Relaxed point defects in Ca11Si9As16 (P1)

Each is one defect in a periodic cell, named by the atoms that it adds and removes. Nearby atoms may have rearranged, and its site needn't be the most stable one. Unless it was free, the lattice is the bulk crystal's, which may come from another functional.

Ca in place of one As atom (As47Ca34Si27, charge +1), relaxed in r2SCAN:
108
Lattice="9.7833 -6.7796 0.0372 -11.5728 -6.787 -0.0237 -0.038 0.0327 -17.5772" pbc="T T T"
Ca 0.314 -10.251 -17.556
Ca -4.522 -6.757 -17.573
Ca -2.348 -3.474 -17.575
As -2.129 -8.539 -17.548
As 4.985 -8.538 -17.51
Ca 4.769 -3.448 -17.528
As 2.321 -1.744 -17.514
Ca -0.093 -0.009 -17.501
As -6.983 -5.078 -17.439
As 0.14 -5.084 -17.404
As 7.253 -5.063 -17.35
Si -3.556 -9.911 -16.319
Si 3.557 -9.925 -16.319
Si 0.895 -3.147 -16.324
Ca -7.975 -7.006 -15.386
Ca -0.855 -7.013 -15.361
As -5.398 -8.733 -15.305
As 1.714 -8.748 -15.309
Ca 6.258 -7 -15.34
As -0.956 -1.981 -15.302
As -0.645 -11.9 -15.129
As -3.3 -5.136 -15.146
As 3.815 -5.118 -15.126
Si -2.507 -10.615 -14.359
Si -5.168 -3.855 -14.404
Si 1.934 -3.86 -14.362
Si 1.049 -10.63 -14.035
Si -1.609 -3.865 -14.035
Si 5.508 -3.84 -14.027
As -6.865 -5.13 -13.3
As 0.25 -5.14 -13.242
As 7.376 -5.108 -13.235
As 5.291 -8.76 -13.073
As -1.845 -8.747 -13.051
As 2.597 -1.983 -13.07
Ca -4.396 -7.008 -13.036
Ca 2.702 -7.001 -13.048
Ca 0.04 -0.22 -13.047
Si 0.004 -9.927 -12.082
Si -2.653 -3.164 -12.081
Si 4.458 -3.141 -12.076
As -0.722 -11.873 -10.982
Ca -8.076 -6.796 -10.953
As -3.394 -5.091 -10.978
As 3.741 -5.09 -11.001
As -5.705 -8.55 -10.867
As 1.432 -8.547 -10.877
Ca 6.192 -6.787 -10.899
Ca -5.892 -3.478 -10.946
As -1.225 -1.784 -10.867
Ca -3.239 -10.271 -10.79
Ca -0.949 -6.764 -10.756
Ca 1.233 -3.508 -10.816
Ca 2.54 -6.628 -8.867
Ca 0.181 -10.177 -8.758
Ca -4.543 -6.745 -8.794
Ca 9.656 -6.69 -8.719
As -7.045 -5.045 -8.666
Ca -2.307 -3.481 -8.722
Ca 4.745 -3.472 -8.673
As 4.898 -8.561 -8.593
As 7.162 -5.177 -8.594
As 2.311 -1.664 -8.587
As -2.181 -8.445 -8.534
As 0.143 -5.097 -8.47
Si 6.494 -7.086 -7.472
Si -7.741 -7.037 -7.491
Si -0.119 -7.301 -7.407
Si -5.427 -3.792 -7.284
Si -3.435 -9.54 -6.771
Si 0.945 -2.869 -6.738
As -5.872 -8.227 -6.507
As -1.397 -1.489 -6.494
As -0.918 -11.789 -6.364
As -3.521 -5.097 -6.385
As 3.569 -5.107 -6.401
Ca 2.569 -8.842 -5.953
Si -1.451 -6.472 -5.649
Si -8.858 -6.308 -5.591
Si 5.429 -6.345 -5.534
Si -5.286 -6.282 -5.261
Si 1.728 -6.149 -5.284
Si 8.956 -6.276 -5.223
As -7.179 -4.951 -4.577
As -2.482 -8.287 -4.486
As 7.096 -5.041 -4.472
As -0.077 -4.95 -4.438
As 2.019 -1.478 -4.437
Ca -2.513 -3.193 -4.277
Ca 4.616 -3.238 -4.295
As 4.735 -8.18 -4.217
Ca -0.111 -10.121 -4.083
Si -4.248 -7.057 -3.335
Si 2.851 -6.923 -3.335
Si 0.197 -0.31 -3.333
As -3.488 -5.134 -2.252
As -5.698 -8.441 -2.159
As 1.429 -8.439 -2.244
As 3.655 -5.077 -2.157
As -0.875 -11.981 -2.124
Ca -3.352 -10.261 -2.085
Ca 3.826 -10.226 -2.088
Ca -8.125 -6.722 -2.123
Ca -1.002 -6.712 -2.095
Ca 1.17 -3.441 -2.091
As -1.232 -1.671 -2.114
Ca 6.136 -6.697 -2.031
Ca 2.635 -6.795 0.012

Ca in place of one As atom (As47Ca34Si27, charge +3), relaxed in r2SCAN:
108
Lattice="9.7833 -6.7796 0.0372 -11.5728 -6.787 -0.0237 -0.038 0.0327 -17.5772" pbc="T T T"
As -2.125 -8.558 -17.564
Ca -4.517 -6.773 -17.562
Ca -2.36 -3.489 -17.568
Ca 0.312 -10.28 -17.542
As 4.977 -8.538 -17.533
Ca 4.752 -3.457 -17.524
As 2.315 -1.756 -17.529
Ca -0.11 -0.033 -17.489
As -6.975 -5.085 -17.442
As 0.138 -5.096 -17.411
As 7.235 -5.076 -17.356
Si -3.558 -9.923 -16.327
Si 3.558 -9.926 -16.325
Si 0.895 -3.159 -16.326
Ca -7.973 -7.014 -15.396
Ca -0.857 -7.022 -15.367
As -5.396 -8.742 -15.318
As 1.715 -8.749 -15.321
Ca 6.249 -7.015 -15.348
As -0.958 -1.996 -15.315
As -3.296 -5.142 -15.152
As -0.634 -11.906 -15.126
As 3.818 -5.13 -15.129
Si -2.498 -10.623 -14.371
Si -5.159 -3.855 -14.414
Si 1.946 -3.864 -14.367
Si 1.058 -10.628 -14.038
Si -1.606 -3.875 -14.04
Si 5.516 -3.847 -14.039
As -6.859 -5.131 -13.315
As 0.259 -5.143 -13.256
As 7.384 -5.118 -13.254
As -1.845 -8.752 -13.057
As 5.296 -8.764 -13.08
Ca -4.395 -7.003 -13.054
As 2.615 -1.98 -13.078
Ca 0.039 -0.235 -13.073
Ca 2.701 -7.013 -13.049
Si 0.004 -9.929 -12.084
Si -2.645 -3.166 -12.087
Si 4.472 -3.147 -12.085
As -0.728 -11.884 -11
Ca -8.061 -6.773 -10.982
As -3.384 -5.093 -10.978
As 3.738 -5.086 -10.999
Ca -5.879 -3.48 -10.97
As -5.701 -8.534 -10.873
Ca 6.2 -6.778 -10.934
Ca 1.238 -3.49 -10.86
As -1.217 -1.779 -10.876
Ca -3.244 -10.282 -10.839
As 1.428 -8.561 -10.841
Ca -0.93 -6.753 -10.815
Ca 2.565 -6.644 -8.889
Ca 0.194 -10.271 -8.793
Ca -4.522 -6.751 -8.813
Ca 9.636 -6.687 -8.75
As -6.992 -5.024 -8.663
Ca -2.284 -3.48 -8.743
Ca 4.75 -3.444 -8.707
As 4.936 -8.556 -8.62
As 7.16 -5.151 -8.615
As 2.316 -1.633 -8.555
As -2.081 -8.438 -8.467
As 0.187 -5.077 -8.527
Si 6.505 -7.056 -7.505
Si -7.717 -7.002 -7.505
Si -0.361 -7.053 -7.421
Si -5.442 -3.7 -7.279
Si -3.428 -9.521 -6.667
Si 0.953 -2.651 -6.683
As -5.866 -8.224 -6.517
As -1.41 -1.46 -6.487
As -0.934 -11.77 -6.392
As -3.584 -5.08 -6.375
As 3.587 -5.109 -6.443
Ca 2.536 -8.932 -5.768
Si -1.582 -6.392 -5.575
Si 5.441 -6.355 -5.556
Si -8.872 -6.29 -5.625
Si 1.792 -6.054 -5.296
Si -5.322 -6.288 -5.249
Si 8.934 -6.244 -5.242
As -2.523 -8.277 -4.499
As -7.209 -4.993 -4.533
As 7.076 -5.015 -4.491
As 1.964 -1.49 -4.531
As -0.08 -4.96 -4.445
Ca -2.525 -3.188 -4.282
Ca 4.621 -3.225 -4.308
As 4.773 -8.19 -4.235
Ca -0.181 -10.17 -4.077
Si 0.147 -0.312 -3.354
Si -4.295 -7.059 -3.322
Si 2.88 -6.996 -3.348
As 1.427 -8.492 -2.322
As -3.464 -5.159 -2.265
As -5.725 -8.456 -2.155
As 3.605 -5.099 -2.239
As -0.891 -12.022 -2.121
Ca -3.375 -10.277 -2.06
Ca -8.129 -6.727 -2.08
Ca -0.988 -6.737 -2.064
Ca -5.937 -3.484 -2.112
Ca 1.142 -3.444 -2.071
As -1.249 -1.688 -2.131
Ca 6.137 -6.698 -2.028
Ca 2.62 -6.816 0.003

Ca in place of one As atom (As47Ca34Si27, charge +5), loosely relaxed in r2SCAN:
108
Lattice="9.7833 -6.7796 0.0372 -11.5728 -6.787 -0.0237 -0.038 0.0327 -17.5772" pbc="T T T"
Ca -4.508 -6.813 -17.559
Ca -2.364 -3.524 -17.553
Ca 0.321 -10.316 -17.541
Ca 4.755 -3.481 -17.5
As 2.326 -1.766 -17.493
Ca -0.112 -0.061 -17.472
As -6.955 -5.103 -17.425
As 0.15 -5.115 -17.368
As 7.24 -5.097 -17.352
Si -3.557 -9.944 -16.326
Si 3.568 -9.933 -16.326
Si 0.9 -3.171 -16.296
Ca -7.956 -7.018 -15.381
Ca -0.86 -7.049 -15.363
Ca 6.247 -7.039 -15.36
As -5.387 -8.756 -15.311
As 1.72 -8.759 -15.33
As -0.96 -2.014 -15.31
As -0.619 -11.914 -15.11
As -3.294 -5.172 -15.149
As 3.824 -5.145 -15.113
Si -2.497 -10.649 -14.377
Si -5.149 -3.871 -14.424
Si 1.962 -3.873 -14.349
Si 1.064 -10.62 -14.03
Si -1.605 -3.898 -14.048
Si 5.52 -3.858 -14.031
As -6.853 -5.129 -13.314
As 7.383 -5.148 -13.273
As 0.262 -5.154 -13.243
As -1.864 -8.768 -13.054
As 5.298 -8.784 -13.091
Ca 2.703 -7.026 -13.055
As 2.64 -1.975 -13.08
Ca 0.039 -0.243 -13.08
Ca -4.413 -7.013 -13.049
Si 0.003 -9.911 -12.077
Si -2.638 -3.174 -12.104
Si 4.48 -3.155 -12.07
As -0.732 -11.864 -10.995
Ca 6.167 -6.808 -10.98
Ca -8.044 -6.742 -11.027
As -3.355 -5.103 -10.969
As 3.707 -5.086 -10.989
Ca -5.876 -3.483 -10.983
Ca -3.299 -10.334 -10.903
Ca -0.96 -6.805 -10.939
Ca 1.238 -3.439 -10.927
As -1.231 -1.781 -10.888
As -5.71 -8.535 -10.832
As 1.425 -8.526 -10.809
Ca 2.568 -6.602 -8.856
Ca 0.234 -10.297 -8.793
Ca -4.467 -6.746 -8.804
Ca 9.603 -6.672 -8.827
Ca -2.364 -3.448 -8.768
As 4.909 -8.573 -8.651
As 7.132 -5.196 -8.67
As -6.968 -5.041 -8.679
Ca 4.757 -3.477 -8.686
As 2.317 -1.635 -8.603
As -1.77 -8.197 -8.296
As 0.332 -4.574 -8.151
Si 6.476 -7.079 -7.575
Si -7.678 -6.998 -7.522
Si -5.519 -3.643 -7.235
Si -0.211 -6.69 -7.125
Si 0.858 -2.469 -6.874
Si -3.265 -9.262 -6.672
As -5.836 -8.226 -6.536
As -1.426 -1.503 -6.496
As -0.934 -11.805 -6.433
As 3.595 -5.153 -6.431
As -3.632 -5.047 -6.385
Si -8.909 -6.358 -5.676
Ca 2.448 -8.97 -5.603
Si 5.458 -6.406 -5.575
Si -1.628 -6.197 -5.396
Si -5.34 -6.298 -5.251
Si 8.941 -6.257 -5.277
Si 1.772 -6.048 -5.26
As 1.886 -1.657 -4.705
As 7.095 -5.031 -4.551
As -2.494 -8.225 -4.521
As -7.276 -5.104 -4.508
As -0.03 -4.917 -4.252
Ca 4.632 -3.265 -4.35
As 4.777 -8.215 -4.231
Ca -2.536 -3.198 -4.249
Ca -0.228 -10.248 -4.07
Si 0.105 -0.391 -3.4
Si -4.329 -7.086 -3.324
Si 2.892 -7.006 -3.332
As 1.433 -8.544 -2.371
As -3.448 -5.212 -2.274
As -0.888 -12.131 -2.154
As -5.733 -8.508 -2.174
As 3.608 -5.105 -2.245
Ca -3.386 -10.327 -2.055
Ca -5.926 -3.528 -2.103
As -1.262 -1.714 -2.114
Ca -0.947 -6.753 -1.984
Ca -8.091 -6.746 -1.989
Ca 6.14 -6.704 -2.029
Ca 1.157 -3.447 -1.991
As -2.078 -8.636 -0.002
As 5.021 -8.592 0.028
Ca 2.633 -6.834 0.009

Ca in place of one As atom (As47Ca34Si27, charge -1), loosely relaxed in r2SCAN:
108
Lattice="9.7833 -6.7796 0.0372 -11.5728 -6.787 -0.0237 -0.038 0.0327 -17.5772" pbc="T T T"
Ca -4.534 -6.734 -17.572
As -2.147 -8.515 -17.51
As 4.978 -8.518 -17.5
Ca 9.694 -6.749 -17.511
As 2.309 -1.73 -17.514
As -6.992 -5.054 -17.431
As 0.13 -5.068 -17.402
As 7.241 -5.046 -17.352
Si -3.581 -9.893 -16.312
Si 3.539 -9.899 -16.315
Si 0.875 -3.125 -16.334
Ca -7.987 -6.974 -15.405
As -5.43 -8.719 -15.312
As 1.698 -8.724 -15.298
Ca -0.863 -6.983 -15.347
Ca 6.24 -6.984 -15.344
As -0.97 -1.95 -15.315
As -3.319 -5.107 -15.154
As -0.657 -11.86 -15.137
As 3.787 -5.105 -15.138
Si -2.529 -10.587 -14.355
Si -5.192 -3.835 -14.404
Si 1.909 -3.833 -14.374
Si 1.027 -10.596 -14.013
Si -1.63 -3.831 -14.044
Si 5.476 -3.827 -14.033
As -6.88 -5.108 -13.295
As 7.345 -5.104 -13.254
As 0.227 -5.099 -13.235
As -1.856 -8.722 -13.054
As 5.246 -8.739 -13.079
As 2.596 -1.941 -13.122
Ca 0.038 -0.169 -13.069
Ca -4.387 -6.994 -13.034
Ca 2.663 -6.969 -13.028
Si -0.02 -9.891 -12.053
Si -2.678 -3.116 -12.097
Si 4.419 -3.137 -12.083
As -0.708 -11.856 -10.971
Ca -8.054 -6.766 -10.955
As -3.39 -5.059 -10.988
As 3.684 -5.072 -10.982
As -5.719 -8.558 -10.91
Ca 6.125 -6.762 -10.889
Ca -5.909 -3.454 -10.911
Ca 1.212 -3.364 -10.87
As -1.278 -1.677 -10.938
Ca -3.272 -10.286 -10.833
As 1.405 -8.507 -10.841
Ca -0.947 -6.693 -10.591
Ca -4.541 -6.79 -8.807
Ca -2.312 -3.399 -8.754
Ca 0.178 -10.148 -8.661
As -2.269 -8.557 -8.687
As -9.225 -8.397 -8.725
Ca 9.657 -6.696 -8.72
Ca 2.41 -6.593 -8.735
Ca 4.711 -3.452 -8.676
As 4.868 -8.53 -8.585
As 7.15 -5.159 -8.586
As -7.022 -5.035 -8.628
As 0.167 -4.775 -8.552
Si -7.744 -7.041 -7.476
Si 6.477 -7.098 -7.44
Si -5.24 -3.886 -7.328
Si -3.419 -9.766 -7.078
Si 0.921 -3.072 -7.14
Si 0.376 -7.787 -6.659
As -5.879 -8.25 -6.547
As -1.416 -1.509 -6.537
As -0.942 -11.854 -6.357
As -3.387 -5.238 -6.449
As 3.549 -5.097 -6.351
Ca 2.776 -9.089 -5.933
Si -8.866 -6.347 -5.563
Si -1.312 -6.704 -5.523
Si 5.407 -6.358 -5.513
Si -5.241 -6.313 -5.297
Si 1.719 -6.253 -5.323
Si 8.952 -6.329 -5.22
As -7.147 -5.002 -4.56
As 7.089 -5.064 -4.479
As -0.054 -5.027 -4.406
As -2.52 -8.325 -4.325
Ca -2.473 -3.246 -4.317
Ca 4.623 -3.208 -4.289
As 2.063 -1.459 -4.316
Ca -0.104 -9.995 -4.225
As 4.792 -8.2 -4.156
Si -4.248 -7.045 -3.321
Si 2.84 -6.997 -3.345
Si 0.235 -0.296 -3.318
As -0.866 -11.912 -2.171
As 1.432 -8.461 -2.182
As -3.492 -5.108 -2.24
As 3.622 -5.099 -2.208
Ca -3.34 -10.229 -2.1
Ca 3.828 -10.221 -2.087
As -5.713 -8.418 -2.131
Ca -8.137 -6.695 -2.141
Ca -1.02 -6.736 -2.084
Ca 1.162 -3.422 -2.115
As -1.233 -1.661 -2.124
Ca 6.145 -6.681 -2.037
Ca 0.341 -10.26 -0.001
Ca 2.621 -6.781 0.002
Ca -2.312 -3.483 -0.018
Ca 4.787 -3.473 0.012

Ca in place of one As atom (As47Ca34Si27, charge -3), loosely relaxed in r2SCAN:
108
Lattice="9.7833 -6.7796 0.0372 -11.5728 -6.787 -0.0237 -0.038 0.0327 -17.5772" pbc="T T T"
Ca -4.511 -6.746 -17.559
As -2.135 -8.537 -17.502
As 4.994 -8.528 -17.503
As 2.325 -1.75 -17.496
Ca -0.089 -0.008 -17.506
As -6.975 -5.062 -17.437
As 0.152 -5.084 -17.396
As 7.244 -5.074 -17.366
Si -3.576 -9.922 -16.316
Si 3.553 -9.908 -16.314
Si 0.885 -3.144 -16.317
Ca -7.987 -6.988 -15.379
As -5.426 -8.738 -15.311
As 1.706 -8.722 -15.306
Ca -0.859 -6.986 -15.349
Ca 6.243 -6.984 -15.327
As -0.972 -1.971 -15.304
As -3.326 -5.105 -15.15
As -0.669 -11.882 -15.131
As 3.785 -5.112 -15.133
Si -5.196 -3.829 -14.382
Si -2.547 -10.612 -14.346
Si 1.906 -3.85 -14.349
Si 1.019 -10.603 -14.027
Si -1.642 -3.838 -14.007
Si 5.477 -3.838 -14.015
As -6.898 -5.107 -13.29
As 0.226 -5.117 -13.213
As 7.339 -5.108 -13.206
As -1.874 -8.719 -13.099
As 5.251 -8.726 -13.07
As 2.563 -1.971 -13.078
Ca -4.411 -6.979 -13.045
Ca 2.704 -6.978 -13.002
Ca 0.004 -0.202 -13.035
Si -0.043 -9.891 -12.08
Si -2.697 -3.122 -12.056
Si 4.426 -3.124 -12.068
As -0.778 -11.851 -11.007
As -3.409 -5.081 -11.012
As 3.73 -5.069 -10.967
As -5.742 -8.497 -10.924
As 1.392 -8.521 -10.883
Ca -8.14 -6.794 -10.919
Ca -5.919 -3.47 -10.864
As -1.233 -1.768 -10.878
Ca -3.26 -10.174 -10.795
Ca 6.173 -6.79 -10.68
Ca -0.97 -6.721 -10.689
Ca 1.2 -3.477 -10.745
Ca 0.136 -10.148 -8.752
Ca -4.592 -6.646 -8.766
Ca 9.59 -6.712 -8.684
Ca 2.485 -6.529 -8.708
As -7.223 -5.113 -8.705
Ca 4.753 -3.38 -8.677
As 4.651 -8.484 -8.608
As -2.196 -8.402 -8.647
Ca -2.537 -3.41 -8.648
As 2.257 -1.682 -8.594
As -4.33 -11.668 -8.537
As 0.035 -5.018 -8.395
Si 6.622 -7.103 -7.682
Si -5.46 -3.853 -7.551
Si -7.772 -7.084 -7.507
Si -3.536 -9.734 -7.181
Si -0.083 -7.354 -7.242
Si 0.865 -3.022 -6.737
As -5.857 -8.225 -6.531
As -3.387 -5.23 -6.422
As 3.711 -5.018 -6.375
As -1.289 -1.572 -6.425
As -0.883 -11.826 -6.336
Ca 2.624 -9.005 -6.043
Si 5.54 -6.413 -5.683
Si -8.826 -6.354 -5.578
Si -1.47 -6.562 -5.5
Si 1.846 -6.191 -5.428
Si -5.19 -6.292 -5.29
Si 9.019 -6.333 -5.2
As -7.136 -4.987 -4.579
As 7.138 -5.128 -4.479
As 0.056 -5.022 -4.429
Ca -6.852 -10.013 -4.31
As 4.801 -8.228 -4.303
Ca -2.435 -3.318 -4.32
As 2.087 -1.497 -4.345
As -2.386 -8.339 -4.217
Ca -0.089 -10.111 -4.091
Si 2.924 -6.963 -3.436
Si -4.186 -7.072 -3.32
Si 0.265 -0.32 -3.299
As 1.488 -8.436 -2.254
As -3.47 -5.124 -2.204
As 3.678 -5.106 -2.194
As -0.846 -11.964 -2.086
Ca -3.326 -10.249 -2.11
Ca 3.862 -10.216 -2.134
As -5.679 -8.424 -2.113
Ca -8.098 -6.711 -2.148
Ca -0.976 -6.731 -2.107
Ca 6.151 -6.735 -2.105
Ca 1.199 -3.452 -2.119
As -1.203 -1.691 -2.114
Ca 0.363 -10.263 0.012
Ca 2.646 -6.796 -0.032
Ca -2.3 -3.5 -0.015
Ca 4.809 -3.489 0.013

Ca in place of one As atom (As47Ca34Si27, charge +2, atomic moments summing to 0.4 μB), relaxed in r2SCAN:
108
Lattice="9.7833 -6.7796 0.0372 -11.5728 -6.787 -0.0237 -0.038 0.0327 -17.5772" pbc="T T T"
Ca -4.521 -6.765 -17.563
Ca 2.59 -6.77 -17.555
Ca -2.353 -3.477 -17.567
Ca 0.314 -10.263 -17.545
As -2.127 -8.546 -17.548
As 4.982 -8.538 -17.515
Ca 4.764 -3.449 -17.522
As 2.321 -1.747 -17.515
Ca -0.096 -0.014 -17.494
As -6.981 -5.083 -17.436
As 0.14 -5.086 -17.4
As 7.247 -5.068 -17.348
Si -3.557 -9.915 -16.32
Si 3.556 -9.926 -16.319
Si 0.895 -3.147 -16.321
Ca -7.973 -7.008 -15.388
Ca -0.856 -7.016 -15.36
As -5.397 -8.735 -15.309
As 1.714 -8.749 -15.31
Ca 6.255 -7.007 -15.341
As -0.957 -1.983 -15.303
As -0.64 -11.901 -15.124
As -3.298 -5.137 -15.148
As 3.818 -5.121 -15.125
Si -2.503 -10.617 -14.363
Si -5.164 -3.854 -14.406
Si 1.94 -3.86 -14.363
Si 1.053 -10.628 -14.032
Si -1.608 -3.867 -14.036
Si 5.514 -3.841 -14.032
As -6.863 -5.13 -13.305
As 0.254 -5.138 -13.247
As 7.38 -5.111 -13.242
As 5.291 -8.76 -13.074
As -1.846 -8.748 -13.051
As 2.606 -1.98 -13.074
Ca 0.041 -0.223 -13.057
Ca -4.396 -7.003 -13.047
Ca 2.701 -7.006 -13.05
Si 0.002 -9.927 -12.081
Si -2.652 -3.164 -12.084
Si 4.467 -3.138 -12.082
As -0.721 -11.878 -10.987
Ca -8.07 -6.789 -10.968
As -3.394 -5.09 -10.98
As 3.743 -5.083 -11.007
Ca -5.889 -3.476 -10.957
As 1.426 -8.551 -10.859
As -5.698 -8.541 -10.87
Ca 6.193 -6.782 -10.911
As -1.225 -1.779 -10.872
Ca -3.235 -10.279 -10.811
Ca -0.944 -6.753 -10.79
Ca 1.234 -3.497 -10.835
Ca 2.541 -6.622 -8.906
Ca 0.187 -10.223 -8.767
Ca -4.531 -6.754 -8.805
Ca 9.647 -6.694 -8.732
As -7.02 -5.048 -8.667
Ca -2.305 -3.477 -8.734
Ca 4.75 -3.459 -8.689
As 4.889 -8.562 -8.587
As 7.16 -5.169 -8.593
As 2.315 -1.656 -8.582
As -2.128 -8.442 -8.501
As 0.149 -5.082 -8.495
Si 6.497 -7.083 -7.481
Si -7.735 -7.033 -7.493
Si -0.219 -7.209 -7.423
Si -5.437 -3.787 -7.28
Si -3.42 -9.54 -6.709
Si 0.948 -2.801 -6.725
As -5.867 -8.234 -6.51
As -1.401 -1.487 -6.491
As -0.924 -11.791 -6.374
As -3.547 -5.09 -6.37
As 3.582 -5.133 -6.421
Ca 2.593 -8.812 -5.936
Si -1.509 -6.446 -5.632
Si -8.86 -6.306 -5.599
Si 5.445 -6.36 -5.53
Si -5.302 -6.291 -5.253
Si 8.952 -6.272 -5.229
Si 1.782 -6.072 -5.227
As -7.184 -4.953 -4.577
As -2.493 -8.282 -4.491
As 7.094 -5.033 -4.476
As 2.004 -1.485 -4.464
As -0.093 -4.962 -4.43
Ca -2.52 -3.188 -4.269
Ca 4.621 -3.238 -4.294
As 4.755 -8.195 -4.211
Ca -0.11 -10.137 -4.092
Si -4.267 -7.06 -3.325
Si 2.876 -6.974 -3.308
Si 0.184 -0.314 -3.337
As -3.477 -5.148 -2.251
As -5.706 -8.45 -2.153
As 1.425 -8.462 -2.249
As 3.636 -5.088 -2.18
As -0.877 -11.992 -2.128
Ca -3.354 -10.267 -2.07
Ca 3.832 -10.246 -2.077
Ca -8.126 -6.727 -2.11
Ca -0.997 -6.725 -2.067
Ca 1.16 -3.438 -2.074
As -1.235 -1.677 -2.114
Ca 6.141 -6.698 -2.021

Ca in place of one As atom (As47Ca34Si27, charge -2, atomic moments summing to 0.4 μB), relaxed in r2SCAN:
108
Lattice="9.7833 -6.7796 0.0372 -11.5728 -6.787 -0.0237 -0.038 0.0327 -17.5772" pbc="T T T"
Ca -4.528 -6.736 -17.569
Ca 2.597 -6.742 -17.557
As -2.146 -8.518 -17.493
As 4.984 -8.522 -17.488
Ca 9.702 -6.754 -17.519
As 2.315 -1.735 -17.513
As -6.99 -5.056 -17.431
As 0.134 -5.069 -17.402
As 7.25 -5.051 -17.353
Si -3.582 -9.895 -16.309
Si 3.535 -9.9 -16.314
Si 0.874 -3.124 -16.338
Ca -7.988 -6.97 -15.406
As -5.433 -8.718 -15.312
As 1.698 -8.719 -15.293
Ca -0.863 -6.977 -15.347
Ca 6.243 -6.98 -15.346
As -0.971 -1.943 -15.326
As -3.324 -5.102 -15.155
As -0.661 -11.859 -15.132
As 3.781 -5.102 -15.131
Si -2.535 -10.588 -14.354
Si -5.198 -3.829 -14.403
Si 1.9 -3.826 -14.375
Si -1.637 -3.819 -14.051
Si 1.019 -10.588 -14.006
Si 5.463 -3.817 -14.026
As -6.888 -5.1 -13.297
As 7.33 -5.1 -13.264
As 0.216 -5.089 -13.237
As -1.87 -8.719 -13.061
As 5.233 -8.729 -13.08
As 2.577 -1.928 -13.129
Ca 0.014 -0.162 -13.07
Ca -4.404 -6.992 -13.037
Ca 2.649 -6.957 -13.015
Si -2.684 -3.1 -12.105
Si 4.402 -3.116 -12.079
Si -0.037 -9.887 -12.048
As -0.737 -11.85 -10.977
Ca -8.071 -6.749 -10.96
As -3.393 -5.055 -11.024
As 3.663 -5.045 -10.982
As -5.73 -8.543 -10.91
Ca 6.104 -6.728 -10.881
Ca -5.919 -3.46 -10.902
Ca 1.182 -3.362 -10.864
As -1.305 -1.657 -10.936
Ca -3.305 -10.301 -10.847
As 1.386 -8.496 -10.843
Ca -0.968 -6.687 -10.589
Ca -4.56 -6.73 -8.803
As -2.329 -8.558 -8.736
As -9.235 -8.393 -8.734
As 4.78 -8.381 -8.657
Ca 9.651 -6.685 -8.709
Ca 2.341 -6.556 -8.696
As -7.132 -5.025 -8.663
Ca -2.404 -3.387 -8.738
Ca 4.704 -3.443 -8.667
Ca 0.142 -10.109 -8.642
As 7.146 -5.146 -8.582
As 0.097 -4.756 -8.583
Si -5.187 -3.903 -7.593
Si -7.757 -7.038 -7.483
Si 6.444 -7.086 -7.449
Si -3.448 -9.765 -7.113
Si 0.902 -3.089 -7.145
As -5.875 -8.233 -6.558
As -1.432 -1.5 -6.552
Si 0.449 -7.858 -6.548
As -3.22 -5.346 -6.432
As -0.935 -11.852 -6.337
As 3.54 -5.1 -6.308
Ca 2.898 -9.16 -6.029
Si -8.849 -6.34 -5.558
Si -1.33 -6.726 -5.527
Si 5.405 -6.358 -5.505
Si -5.153 -6.308 -5.313
Si 1.743 -6.31 -5.259
Si 8.953 -6.333 -5.219
As -7.091 -5.034 -4.553
As 7.089 -5.074 -4.467
As -0.028 -5.07 -4.376
Ca -6.934 -9.992 -4.306
Ca -2.438 -3.295 -4.334
As 2.084 -1.451 -4.305
Ca -0.031 -9.98 -4.22
As -2.468 -8.362 -4.245
As 4.818 -8.219 -4.15
Si -4.216 -7.071 -3.317
Si 2.875 -7.024 -3.308
Si 0.243 -0.3 -3.32
As -0.85 -11.921 -2.166
As -3.487 -5.12 -2.223
As 3.648 -5.106 -2.183
Ca -3.314 -10.232 -2.101
Ca 3.845 -10.225 -2.088
As 1.459 -8.465 -2.12
As -5.697 -8.425 -2.118
Ca -1.009 -6.756 -2.08
Ca -8.122 -6.701 -2.144
Ca 1.178 -3.435 -2.127
As -1.22 -1.674 -2.126
Ca 6.155 -6.695 -2.036
Ca 0.341 -10.259 0.004
Ca -2.31 -3.488 -0.023
Ca 4.795 -3.475 0.014
